Relaxed structures from a DFT study of Mo on Si's site at the Si core of the basal 90° Shockley partial in SiC (P63mc)

They can include metastable forms and reference structures, such as a clean host or a free molecule. Learned potentials proposed many of the starting structures, and made any amorphous part.

The defect in the perfect supercell (C448MoSi447, charge -1, net moment 3 μB), relaxed in r2SCAN:
896
Lattice="18.6574 -20.1532 -1.5388 18.6574 20.1532 1.5388 0 0 12.3107" pbc="T T T"
Si 18.658 -20.128 -1.537
Si 17.77 -17.627 0
C 17.767 -15.73 0
Si 15.992 -15.113 0
Si 21.324 -15.112 0
C 15.991 -13.223 0
C 21.324 -13.222 0
Si 14.215 -12.595 0
Si 19.546 -12.594 0
Si 24.877 -12.595 0
C 14.215 -10.7 0
C 19.546 -10.698 0
C 24.876 -10.699 0
Si 10.661 -10.078 0
Si 15.992 -10.076 0
Si 21.323 -10.076 0
Si 26.653 -10.077 0
C 10.663 -8.19 0
C 15.992 -8.187 0
C 21.323 -8.187 0
C 26.653 -8.189 0
Si 7.108 -7.56 0
Si 12.438 -7.558 0
Si 17.769 -7.557 0
Si 23.1 -7.557 0
Si 28.43 -7.558 0
C 7.115 -5.667 -0.001
C 12.441 -5.663 0
C 17.77 -5.662 0
C 23.099 -5.663 0
C 28.428 -5.664 0
Si 5.332 -5.045 0.004
Si 10.663 -5.04 0
Si 15.993 -5.039 0
Si 21.323 -5.039 0
Si 26.653 -5.04 0
Si 31.985 -5.04 -0.001
C 5.365 -3.154 -0.013
C 10.667 -3.151 -0.001
C 15.994 -3.151 0
C 21.322 -3.151 0
C 26.651 -3.151 0
C 31.978 -3.151 0
Si 3.592 -2.519 -0.006
Si 8.889 -2.521 -0.001
Si 14.216 -2.52 0
Si 19.546 -2.52 0
Si 24.876 -2.52 0
Si 30.205 -2.52 0.001
C 3.559 -0.62 0
C 8.887 -0.625 0
C 14.216 -0.626 0
C 19.546 -0.626 0
C 24.875 -0.626 0
C 30.205 -0.625 0
C 35.535 -0.619 -0.003
Si 5.331 0 0
Si 10.662 -0.002 0
Si 15.992 -0.002 0
Si 21.323 -0.002 0
Si 26.653 -0.002 0
Si 31.984 -0.002 0
C 18.574 16.951 1.401
Si 18.658 -20.128 1.537
Si 20.433 -17.627 1.538
C 15.103 -15.736 1.54
C 20.435 -15.73 1.54
Si 18.656 -15.112 1.54
C 13.326 -13.226 1.539
C 18.657 -13.221 1.539
C 23.989 -13.223 1.54
Si 16.88 -12.594 1.539
Si 22.211 -12.594 1.539
C 11.55 -10.701 1.539
C 16.88 -10.698 1.539
C 22.211 -10.698 1.539
Si 13.326 -10.077 1.539
Si 18.657 -10.076 1.539
Si 23.988 -10.077 1.539
C 7.998 -8.192 1.539
C 13.328 -8.188 1.539
C 18.657 -8.187 1.539
C 23.988 -8.188 1.539
C 29.317 -8.19 1.539
Si 9.773 -7.559 1.539
Si 15.104 -7.557 1.539
Si 20.434 -7.557 1.539
Si 25.765 -7.558 1.539
C 9.777 -5.665 1.539
C 15.105 -5.663 1.539
C 20.434 -5.662 1.539
C 25.764 -5.663 1.539
C 31.094 -5.664 1.539
Si 7.998 -5.042 1.539
Si 13.328 -5.04 1.539
Si 18.658 -5.039 1.539
Si 23.988 -5.039 1.539
Si 29.319 -5.04 1.539
C 8.006 -3.152 1.539
C 13.33 -3.151 1.539
C 18.658 -3.151 1.539
C 23.987 -3.151 1.539
C 29.315 -3.151 1.539
Si 6.227 -2.522 1.539
Si 11.552 -2.521 1.539
Si 16.881 -2.52 1.539
Si 22.211 -2.52 1.539
Si 27.541 -2.52 1.539
Si 32.872 -2.52 1.539
C 6.223 -0.624 1.539
C 11.552 -0.625 1.539
C 16.881 -0.626 1.539
C 22.211 -0.626 1.539
C 27.54 -0.625 1.539
C 32.87 -0.623 1.539
C 0.887 -0.456 1.539
Si 2.664 0.024 1.539
Si 7.996 -0.002 1.539
Si 13.327 -0.002 1.539
Si 18.657 -0.002 1.539
Si 23.988 -0.002 1.539
Si 29.319 -0.002 1.539
Si 34.653 -0.001 1.539
C 2.683 1.917 1.539
C 7.998 1.889 1.539
C 13.328 1.886 1.539
C 18.658 1.886 1.539
C 23.988 1.886 1.539
C 29.318 1.888 1.539
C 34.648 1.893 1.539
Si 4.449 2.531 1.539
Si 9.773 2.518 1.539
Si 15.104 2.518 1.539
Si 20.434 2.518 1.539
Si 25.765 2.518 1.539
Si 31.097 2.518 1.539
C 4.449 4.426 1.539
C 9.774 4.413 1.539
C 15.104 4.411 1.539
C 20.434 4.411 1.539
C 25.765 4.412 1.539
C 31.095 4.414 1.539
Si 7.997 5.038 1.539
Si 13.326 5.036 1.539
Si 18.657 5.035 1.539
Si 23.988 5.036 1.539
Si 29.319 5.037 1.539
C 7.996 6.927 1.539
C 13.326 6.923 1.539
C 18.657 6.922 1.539
C 23.989 6.923 1.538
C 29.319 6.925 1.539
Si 11.55 7.556 1.539
Si 16.88 7.555 1.539
Si 22.211 7.555 1.539
Si 27.542 7.556 1.539
C 16.88 9.446 1.539
C 22.212 9.446 1.538
C 27.543 9.45 1.539
C 11.548 9.45 1.539
Si 13.326 10.074 1.539
Si 18.658 10.074 1.539
Si 23.989 10.072 1.537
C 13.325 11.962 1.539
C 18.656 11.957 1.537
C 23.992 11.956 1.536
Si 15.105 12.593 1.539
Si 20.436 12.593 1.536
C 15.101 14.488 1.539
C 20.439 14.476 1.53
Si 18.662 15.11 1.548
Si 16.856 17.635 1.512
C 18.648 -18.235 1.554
Si 17.765 -17.621 3.083
C 17.765 -15.726 3.083
Si 15.99 -15.111 3.079
Si 21.322 -15.113 3.078
C 15.99 -13.222 3.078
C 21.323 -13.223 3.078
Si 14.214 -12.594 3.078
Si 19.546 -12.593 3.078
Si 24.877 -12.595 3.078
C 14.215 -10.699 3.078
C 19.546 -10.698 3.078
C 24.876 -10.7 3.078
Si 10.661 -10.078 3.078
Si 15.992 -10.076 3.078
Si 21.323 -10.076 3.078
Si 26.653 -10.077 3.078
C 10.663 -8.19 3.078
C 15.992 -8.187 3.078
C 21.323 -8.187 3.078
C 26.653 -8.189 3.078
Si 7.108 -7.56 3.078
Si 12.438 -7.558 3.078
Si 17.769 -7.557 3.078
Si 23.1 -7.557 3.078
Si 28.43 -7.558 3.078
C 7.115 -5.667 3.079
C 12.441 -5.663 3.078
C 17.77 -5.662 3.078
C 23.099 -5.662 3.078
C 28.428 -5.664 3.078
Si 5.332 -5.045 3.073
Si 10.663 -5.04 3.078
Si 15.993 -5.039 3.078
Si 21.323 -5.039 3.078
Si 26.653 -5.04 3.078
Si 31.985 -5.04 3.078
C 5.364 -3.154 3.091
C 10.667 -3.151 3.078
C 15.994 -3.151 3.078
C 21.322 -3.151 3.078
C 26.651 -3.151 3.078
C 31.978 -3.151 3.078
Si 3.591 -2.519 3.083
Si 8.889 -2.521 3.079
Si 14.216 -2.52 3.078
Si 19.546 -2.52 3.078
Si 24.876 -2.52 3.078
Si 30.205 -2.52 3.077
C 3.559 -0.62 3.078
C 8.887 -0.625 3.078
C 14.216 -0.626 3.078
C 19.546 -0.626 3.078
C 24.875 -0.625 3.078
C 30.205 -0.625 3.078
C 35.535 -0.619 3.081
Si 5.331 0 3.077
Si 10.662 -0.002 3.078
Si 15.992 -0.002 3.078
Si 21.323 -0.002 3.078
Si 26.653 -0.002 3.078
Si 31.984 -0.002 3.078
C 5.335 1.892 3.078
C 10.663 1.887 3.078
C 15.993 1.886 3.078
C 21.323 1.886 3.078
C 26.653 1.887 3.078
C 31.983 1.889 3.078
Si 7.109 2.519 3.078
Si 12.438 2.518 3.078
Si 17.769 2.518 3.078
Si 23.1 2.518 3.078
Si 28.43 2.518 3.078
Si 33.762 2.52 3.078
C 7.11 4.416 3.078
C 12.438 4.412 3.078
C 17.769 4.411 3.078
C 23.1 4.411 3.078
C 28.43 4.413 3.078
Si 5.333 5.041 3.078
Si 10.661 5.037 3.078
Si 15.992 5.035 3.078
Si 21.323 5.036 3.078
Si 26.654 5.036 3.078
Si 31.985 5.037 3.078
C 10.661 6.925 3.078
C 15.991 6.922 3.078
C 21.323 6.922 3.078
C 26.654 6.924 3.078
Si 8.884 7.557 3.078
Si 14.214 7.555 3.078
Si 19.546 7.555 3.078
Si 24.877 7.555 3.078
Si 30.207 7.557 3.078
C 14.213 9.447 3.078
C 19.546 9.446 3.078
C 24.878 9.448 3.078
C 8.884 9.452 3.078
Si 10.661 10.075 3.078
Si 15.991 10.072 3.078
Si 21.323 10.074 3.078
Si 26.653 10.074 3.078
C 15.988 11.955 3.078
C 21.325 11.957 3.078
Si 12.439 12.595 3.078
Si 17.766 12.592 3.078
Si 23.106 12.588 3.077
C 17.757 14.475 3.078
C 23.113 14.465 3.077
Si 15.996 15.113 3.078
Si 21.313 15.11 3.077
C 21.491 16.949 3.077
C 15.99 17.005 3.078
Mo 19.549 17.589 3.078
C 18.655 -18.26 4.618
Si 20.433 -17.633 4.616
C 15.101 -15.737 4.617
C 20.433 -15.735 4.617
Si 18.656 -15.111 4.618
C 13.326 -13.226 4.617
C 18.658 -13.221 4.618
C 23.988 -13.225 4.617
Si 16.88 -12.594 4.617
Si 22.211 -12.594 4.617
C 11.55 -10.701 4.617
C 16.881 -10.698 4.617
C 22.211 -10.699 4.617
Si 13.326 -10.077 4.617
Si 18.658 -10.076 4.617
Si 23.988 -10.077 4.617
C 7.998 -8.191 4.617
C 13.328 -8.188 4.617
C 18.657 -8.187 4.617
C 23.987 -8.188 4.617
C 29.317 -8.19 4.617
Si 9.773 -7.558 4.617
Si 15.104 -7.557 4.617
Si 20.434 -7.557 4.617
Si 25.765 -7.558 4.617
C 9.777 -5.664 4.617
C 15.105 -5.663 4.617
C 20.434 -5.662 4.616
C 25.763 -5.663 4.616
C 31.092 -5.665 4.616
Si 7.998 -5.04 4.617
Si 13.328 -5.04 4.617
Si 18.658 -5.039 4.616
Si 23.988 -5.039 4.616
Si 29.318 -5.04 4.616
C 8.01 -3.151 4.621
C 13.33 -3.151 4.617
C 18.658 -3.151 4.616
C 23.986 -3.151 4.616
C 29.314 -3.151 4.616
Si 6.233 -2.522 4.622
Si 11.552 -2.52 4.617
Si 16.881 -2.52 4.617
Si 22.211 -2.52 4.616
Si 27.54 -2.52 4.616
Si 32.859 -2.522 4.624
C 0.887 -0.619 4.618
C 6.224 -0.624 4.618
C 11.552 -0.625 4.617
C 16.881 -0.626 4.617
C 22.21 -0.626 4.616
C 27.54 -0.625 4.617
C 32.868 -0.625 4.618
Si 2.663 -0.001 4.613
Si 7.997 -0.002 4.617
Si 13.327 -0.002 4.617
Si 18.658 -0.002 4.617
Si 23.988 -0.002 4.616
Si 29.318 -0.002 4.617
Si 34.649 0 4.617
C 2.665 1.893 4.616
C 7.999 1.888 4.617
C 13.328 1.886 4.617
C 18.658 1.886 4.617
C 23.988 1.886 4.616
C 29.317 1.888 4.617
C 34.646 1.893 4.619
Si 4.441 2.52 4.615
Si 9.773 2.518 4.617
Si 15.104 2.518 4.617
Si 20.434 2.518 4.617
Si 25.765 2.518 4.616
Si 31.096 2.518 4.617
C 4.443 4.417 4.616
C 9.774 4.413 4.617
C 15.104 4.411 4.617
C 20.434 4.411 4.616
C 25.765 4.412 4.616
C 31.095 4.414 4.617
Si 7.996 5.037 4.617
Si 13.327 5.036 4.617
Si 18.657 5.035 4.616
Si 23.988 5.036 4.616
Si 29.319 5.037 4.617
C 7.996 6.927 4.617
C 13.326 6.923 4.617
C 18.657 6.922 4.616
C 23.989 6.923 4.617
C 29.319 6.926 4.617
Si 11.55 7.556 4.617
Si 16.881 7.555 4.617
Si 22.211 7.555 4.616
Si 27.542 7.556 4.617
C 16.88 9.446 4.617
C 22.212 9.446 4.617
C 11.549 9.45 4.617
C 27.543 9.45 4.617
Si 13.327 10.074 4.617
Si 18.658 10.074 4.616
Si 23.988 10.072 4.618
C 13.325 11.962 4.617
C 18.656 11.957 4.618
C 23.992 11.956 4.619
Si 15.105 12.593 4.616
Si 20.436 12.593 4.619
C 15.101 14.488 4.617
C 20.439 14.476 4.625
Si 18.662 15.11 4.607
Si 16.856 17.635 4.644
C 18.574 16.95 4.755
Si 17.768 -17.632 6.155
C 17.767 -15.735 6.155
Si 15.991 -15.114 6.155
Si 21.322 -15.115 6.155
C 15.992 -13.224 6.155
C 21.323 -13.224 6.155
Si 14.215 -12.595 6.155
Si 19.547 -12.592 6.155
Si 24.876 -12.596 6.155
C 14.215 -10.7 6.155
C 19.546 -10.697 6.155
C 24.876 -10.7 6.155
Si 10.661 -10.078 6.156
Si 15.992 -10.076 6.155
Si 21.323 -10.076 6.155
Si 26.653 -10.078 6.155
C 10.663 -8.19 6.156
C 15.992 -8.188 6.155
C 21.323 -8.187 6.155
C 26.652 -8.189 6.155
Si 7.107 -7.558 6.155
Si 12.439 -7.558 6.156
Si 17.769 -7.557 6.155
Si 23.1 -7.557 6.155
Si 28.43 -7.558 6.155
C 7.11 -5.664 6.156
C 12.441 -5.663 6.156
C 17.77 -5.662 6.155
C 23.099 -5.662 6.155
C 28.427 -5.664 6.155
Si 5.33 -5.039 6.154
Si 10.663 -5.04 6.156
Si 15.993 -5.039 6.155
Si 21.323 -5.039 6.155
Si 26.652 -5.04 6.155
Si 31.981 -5.041 6.156
C 5.335 -3.15 6.156
C 10.668 -3.151 6.157
C 15.994 -3.151 6.155
C 21.322 -3.15 6.155
C 26.649 -3.151 6.155
C 31.969 -3.152 6.16
Si 3.554 -2.52 6.154
Si 8.891 -2.52 6.157
Si 14.217 -2.52 6.155
Si 19.546 -2.52 6.155
Si 24.875 -2.52 6.155
Si 30.2 -2.521 6.158
C 3.555 -0.623 6.155
C 8.888 -0.625 6.156
C 14.217 -0.625 6.155
C 19.546 -0.626 6.155
C 24.875 -0.625 6.155
C 30.203 -0.625 6.156
C 35.536 -0.624 6.156
Si -0.001 0.001 6.154
Si 5.33 -0.002 6.155
Si 10.663 -0.002 6.156
Si 15.993 -0.002 6.155
Si 21.323 -0.002 6.155
Si 26.652 -0.002 6.155
Si 31.982 -0.002 6.156
C 5.331 1.889 6.155
C 10.663 1.887 6.156
C 15.993 1.886 6.155
C 21.323 1.886 6.155
C 26.652 1.887 6.155
C 31.981 1.889 6.156
Si 7.107 2.518 6.155
Si 12.439 2.518 6.156
Si 17.769 2.518 6.155
Si 23.1 2.518 6.155
Si 28.43 2.518 6.155
Si 33.759 2.52 6.156
C 7.108 4.414 6.155
C 12.439 4.412 6.156
C 17.769 4.411 6.155
C 23.1 4.411 6.155
C 28.43 4.413 6.155
Si 5.33 5.038 6.155
Si 10.661 5.037 6.156
Si 15.992 5.036 6.155
Si 21.323 5.036 6.155
Si 26.654 5.036 6.155
Si 31.983 5.038 6.156
C 10.661 6.925 6.155
C 15.991 6.922 6.155
C 21.323 6.922 6.155
C 26.654 6.924 6.155
Si 8.884 7.557 6.156
Si 14.214 7.555 6.155
Si 19.546 7.555 6.155
Si 24.877 7.555 6.156
Si 30.207 7.557 6.155
C 14.213 9.447 6.155
C 19.546 9.446 6.155
C 24.878 9.448 6.157
C 8.884 9.452 6.156
Si 10.661 10.075 6.155
Si 15.991 10.072 6.155
Si 21.324 10.072 6.156
Si 26.653 10.075 6.156
C 15.987 11.954 6.156
C 21.325 11.955 6.157
Si 12.438 12.594 6.155
Si 17.766 12.588 6.16
Si 23.099 12.594 6.154
C 17.761 14.464 6.163
C 23.102 14.488 6.155
Si 15.994 15.107 6.158
Si 21.32 15.113 6.151
C 15.962 16.998 6.173
C 21.323 17.006 6.153
Si 19.533 17.635 6.184
C 18.655 -18.26 7.693
Si 20.433 -17.633 7.695
C 15.101 -15.737 7.693
C 20.433 -15.735 7.694
Si 18.656 -15.111 7.693
C 13.326 -13.226 7.694
C 18.658 -13.221 7.693
C 23.988 -13.225 7.694
Si 16.88 -12.594 7.694
Si 22.211 -12.594 7.694
C 11.55 -10.701 7.694
C 16.881 -10.698 7.694
C 22.211 -10.699 7.694
Si 13.327 -10.077 7.694
Si 18.658 -10.076 7.694
Si 23.988 -10.077 7.694
C 7.998 -8.19 7.694
C 13.328 -8.189 7.694
C 18.657 -8.187 7.694
C 23.987 -8.188 7.694
C 29.316 -8.19 7.694
Si 9.773 -7.558 7.694
Si 15.104 -7.557 7.694
Si 20.434 -7.557 7.694
Si 25.765 -7.558 7.694
C 9.776 -5.664 7.694
C 15.106 -5.663 7.694
C 20.434 -5.662 7.694
C 25.763 -5.663 7.694
C 31.089 -5.666 7.694
Si 7.997 -5.039 7.694
Si 13.329 -5.04 7.694
Si 18.658 -5.039 7.694
Si 23.988 -5.039 7.694
Si 29.316 -5.04 7.694
C 8.001 -3.151 7.694
C 13.331 -3.151 7.694
C 18.658 -3.151 7.694
C 23.986 -3.151 7.694
C 29.309 -3.152 7.694
Si 6.22 -2.52 7.694
Si 11.555 -2.52 7.694
Si 16.881 -2.52 7.694
Si 22.211 -2.52 7.694
Si 27.537 -2.52 7.694
Si 32.867 -2.522 7.694
C 0.888 -0.623 7.694
C 6.222 -0.624 7.694
C 11.553 -0.625 7.694
C 16.881 -0.626 7.694
C 22.21 -0.626 7.694
C 27.538 -0.625 7.694
C 32.869 -0.625 7.694
Si 2.665 -0.002 7.694
Si 7.997 -0.002 7.694
Si 13.328 -0.002 7.694
Si 18.658 -0.002 7.694
Si 23.988 -0.002 7.694
Si 29.317 -0.001 7.694
Si 34.649 -0.002 7.694
C 2.665 1.89 7.694
C 7.997 1.888 7.694
C 13.328 1.887 7.694
C 18.658 1.886 7.694
C 23.988 1.886 7.694
C 29.316 1.888 7.694
C 34.647 1.89 7.694
Si 4.441 2.518 7.694
Si 9.773 2.518 7.694
Si 15.104 2.518 7.694
Si 20.434 2.517 7.694
Si 25.765 2.518 7.694
Si 31.094 2.519 7.694
C 4.442 4.415 7.694
C 9.773 4.413 7.694
C 15.104 4.411 7.694
C 20.434 4.41 7.694
C 25.765 4.412 7.694
C 31.094 4.414 7.694
Si 7.996 5.037 7.694
Si 13.327 5.036 7.694
Si 18.657 5.035 7.694
Si 23.988 5.036 7.694
Si 29.318 5.037 7.694
C 7.996 6.926 7.694
C 13.326 6.923 7.694
C 18.657 6.921 7.694
C 23.988 6.923 7.694
C 29.318 6.926 7.694
Si 11.55 7.556 7.694
Si 16.881 7.555 7.694
Si 22.212 7.555 7.695
Si 27.542 7.556 7.694
C 11.549 9.45 7.694
C 16.88 9.447 7.694
C 22.213 9.447 7.695
C 27.543 9.45 7.695
Si 13.326 10.074 7.694
Si 18.659 10.071 7.695
Si 23.988 10.075 7.694
C 13.324 11.961 7.695
C 18.659 11.954 7.697
C 23.989 11.962 7.694
Si 15.103 12.592 7.694
Si 20.434 12.594 7.693
C 15.097 14.485 7.696
C 20.433 14.488 7.694
Si 18.652 15.107 7.691
C 18.652 16.998 7.715
Si 16.876 17.631 7.697
Si 17.765 -17.621 9.228
C 17.765 -15.726 9.228
Si 15.99 -15.111 9.232
Si 21.322 -15.113 9.233
C 15.99 -13.222 9.233
C 21.323 -13.223 9.232
Si 14.214 -12.594 9.233
Si 19.546 -12.593 9.233
Si 24.877 -12.595 9.232
C 14.215 -10.699 9.233
C 19.546 -10.698 9.233
C 24.876 -10.7 9.233
Si 10.661 -10.078 9.233
Si 15.992 -10.076 9.233
Si 21.323 -10.076 9.233
Si 26.653 -10.077 9.233
C 10.663 -8.19 9.233
C 15.992 -8.188 9.233
C 21.323 -8.187 9.233
C 26.652 -8.189 9.233
Si 7.107 -7.558 9.233
Si 12.439 -7.558 9.233
Si 17.769 -7.557 9.233
Si 23.1 -7.557 9.233
Si 28.43 -7.558 9.233
C 7.11 -5.664 9.233
C 12.441 -5.663 9.233
C 17.77 -5.662 9.233
C 23.099 -5.662 9.233
C 28.427 -5.664 9.233
Si 5.33 -5.039 9.234
Si 10.663 -5.04 9.232
Si 15.993 -5.039 9.233
Si 21.323 -5.039 9.233
Si 26.652 -5.04 9.233
Si 31.981 -5.041 9.232
C 5.335 -3.15 9.232
C 10.668 -3.151 9.231
C 15.994 -3.151 9.233
C 21.322 -3.151 9.233
C 26.649 -3.151 9.234
C 31.969 -3.152 9.229
Si 3.554 -2.52 9.234
Si 8.891 -2.52 9.231
Si 14.217 -2.52 9.233
Si 19.546 -2.52 9.233
Si 24.875 -2.52 9.233
Si 30.2 -2.521 9.231
C 3.555 -0.623 9.233
C 8.888 -0.625 9.232
C 14.217 -0.625 9.233
C 19.546 -0.626 9.233
C 24.875 -0.626 9.233
C 30.203 -0.625 9.232
C 35.536 -0.624 9.232
Si -0.001 0.001 9.234
Si 5.33 -0.002 9.233
Si 10.663 -0.002 9.233
Si 15.993 -0.002 9.233
Si 21.323 -0.002 9.233
Si 26.652 -0.002 9.233
Si 31.982 -0.002 9.233
C 5.331 1.889 9.233
C 10.663 1.887 9.233
C 15.993 1.886 9.233
C 21.323 1.886 9.233
C 26.652 1.887 9.233
C 31.981 1.889 9.232
Si 7.107 2.518 9.233
Si 12.439 2.518 9.233
Si 17.769 2.517 9.233
Si 23.1 2.517 9.233
Si 28.43 2.518 9.233
Si 33.759 2.52 9.232
C 7.108 4.414 9.233
C 12.438 4.412 9.233
C 17.769 4.411 9.233
C 23.1 4.411 9.233
C 28.43 4.413 9.233
Si 5.33 5.038 9.233
Si 10.661 5.036 9.233
Si 15.992 5.036 9.233
Si 21.323 5.035 9.233
Si 26.653 5.036 9.233
Si 31.983 5.038 9.233
C 10.661 6.925 9.233
C 15.992 6.922 9.233
C 21.323 6.921 9.233
C 26.654 6.924 9.233
Si 8.884 7.557 9.233
Si 14.215 7.555 9.233
Si 19.547 7.553 9.233
Si 24.877 7.556 9.233
Si 30.207 7.557 9.233
C 14.214 9.448 9.233
C 19.547 9.444 9.233
C 24.878 9.45 9.233
C 8.884 9.451 9.233
Si 10.661 10.075 9.233
Si 15.992 10.073 9.233
Si 21.323 10.074 9.233
Si 26.653 10.075 9.233
C 15.99 11.958 9.233
C 21.324 11.961 9.233
Si 12.437 12.594 9.233
Si 17.769 12.591 9.233
Si 23.099 12.596 9.233
C 17.765 14.483 9.233
C 23.1 14.49 9.233
Si 15.99 15.109 9.233
Si 21.319 15.114 9.233
C 15.983 16.999 9.233
C 21.325 17.004 9.233
Si 19.543 17.63 9.233
C 18.648 -18.235 10.757
Si 20.433 -17.627 10.773
C 15.103 -15.736 10.771
C 20.435 -15.73 10.771
Si 18.656 -15.112 10.771
C 13.326 -13.226 10.772
C 18.657 -13.221 10.771
C 23.989 -13.223 10.771
Si 16.88 -12.594 10.772
Si 22.211 -12.594 10.772
C 11.55 -10.701 10.772
C 16.88 -10.698 10.772
C 22.211 -10.698 10.772
Si 13.326 -10.077 10.772
Si 18.657 -10.076 10.772
Si 23.988 -10.077 10.772
C 7.998 -8.191 10.771
C 13.328 -8.188 10.772
C 18.657 -8.187 10.772
C 23.988 -8.188 10.772
C 29.317 -8.19 10.772
Si 9.773 -7.558 10.771
Si 15.104 -7.557 10.772
Si 20.434 -7.557 10.772
Si 25.765 -7.558 10.772
C 9.777 -5.664 10.771
C 15.105 -5.663 10.772
C 20.434 -5.662 10.772
C 25.763 -5.663 10.772
C 31.092 -5.665 10.772
Si 7.999 -5.04 10.771
Si 13.328 -5.04 10.772
Si 18.658 -5.039 10.772
Si 23.988 -5.039 10.772
Si 29.318 -5.04 10.772
C 8.01 -3.151 10.767
C 13.33 -3.151 10.772
C 18.658 -3.151 10.772
C 23.986 -3.151 10.772
C 29.314 -3.151 10.772
Si 6.233 -2.522 10.766
Si 11.552 -2.52 10.771
Si 16.881 -2.52 10.772
Si 22.211 -2.52 10.772
Si 27.54 -2.52 10.772
Si 32.859 -2.522 10.764
C 0.887 -0.619 10.77
C 6.224 -0.624 10.77
C 11.552 -0.625 10.772
C 16.881 -0.626 10.772
C 22.21 -0.626 10.772
C 27.54 -0.625 10.772
C 32.868 -0.625 10.77
Si 2.663 -0.001 10.775
Si 7.997 -0.002 10.771
Si 13.327 -0.002 10.772
Si 18.658 -0.002 10.772
Si 23.988 -0.002 10.772
Si 29.318 -0.002 10.772
Si 34.649 0 10.772
C 2.665 1.893 10.772
C 7.999 1.888 10.771
C 13.328 1.886 10.772
C 18.658 1.886 10.772
C 23.988 1.886 10.772
C 29.317 1.888 10.772
C 34.646 1.893 10.769
Si 4.441 2.52 10.773
Si 9.773 2.518 10.771
Si 15.104 2.518 10.772
Si 20.434 2.517 10.772
Si 25.765 2.518 10.772
Si 31.096 2.518 10.772
C 4.443 4.417 10.772
C 9.774 4.413 10.772
C 15.104 4.411 10.772
C 20.434 4.411 10.772
C 25.765 4.412 10.772
C 31.095 4.414 10.772
Si 7.996 5.037 10.771
Si 13.327 5.036 10.772
Si 18.657 5.035 10.772
Si 23.988 5.036 10.772
Si 29.319 5.037 10.772
C 7.996 6.927 10.771
C 13.326 6.923 10.772
C 18.657 6.921 10.772
C 23.988 6.923 10.771
C 29.319 6.926 10.772
Si 11.55 7.556 10.772
Si 16.881 7.555 10.772
Si 22.212 7.555 10.771
Si 27.542 7.556 10.772
C 11.548 9.45 10.772
C 16.88 9.447 10.772
C 22.213 9.447 10.771
C 27.543 9.45 10.771
Si 13.326 10.074 10.772
Si 18.659 10.071 10.771
Si 23.988 10.075 10.771
C 13.324 11.961 10.772
C 18.659 11.954 10.769
C 23.989 11.962 10.771
Si 15.103 12.592 10.772
Si 20.434 12.594 10.773
C 15.097 14.485 10.77
C 20.433 14.488 10.772
Si 18.652 15.108 10.774
C 18.652 16.998 10.75
Si 16.876 17.631 10.77
C 5.335 1.892 12.31
C 10.663 1.887 12.311
C 15.993 1.886 12.311
C 21.323 1.886 12.311
C 26.653 1.887 12.311
C 31.983 1.889 12.31
Si 7.109 2.519 12.31
Si 12.438 2.518 12.311
Si 17.769 2.517 12.311
Si 23.1 2.518 12.311
Si 28.43 2.518 12.311
Si 33.762 2.52 12.311
C 7.11 4.416 12.31
C 12.438 4.412 12.311
C 17.769 4.411 12.311
C 23.1 4.411 12.311
C 28.43 4.413 12.311
Si 5.333 5.041 12.31
Si 10.661 5.037 12.311
Si 15.992 5.036 12.311
Si 21.323 5.036 12.31
Si 26.654 5.036 12.311
Si 31.985 5.037 12.311
C 10.661 6.925 12.311
C 15.991 6.922 12.311
C 21.323 6.922 12.31
C 26.654 6.924 12.31
Si 8.884 7.557 12.311
Si 14.214 7.555 12.311
Si 19.546 7.555 12.311
Si 24.877 7.555 12.31
Si 30.207 7.557 12.311
C 14.213 9.447 12.311
C 19.546 9.446 12.31
C 24.878 9.448 12.309
C 8.884 9.452 12.311
Si 10.661 10.075 12.311
Si 15.991 10.072 12.311
Si 21.324 10.072 12.31
Si 26.653 10.075 12.31
C 15.987 11.955 12.31
C 21.325 11.955 12.308
Si 12.438 12.594 12.311
Si 17.766 12.588 12.306
Si 23.099 12.594 12.311
C 17.761 14.464 12.303
C 23.102 14.488 12.31
Si 15.994 15.107 12.308
Si 21.32 15.113 12.315
C 15.962 16.998 12.293
C 21.324 17.006 12.312
Si 19.533 17.635 12.282
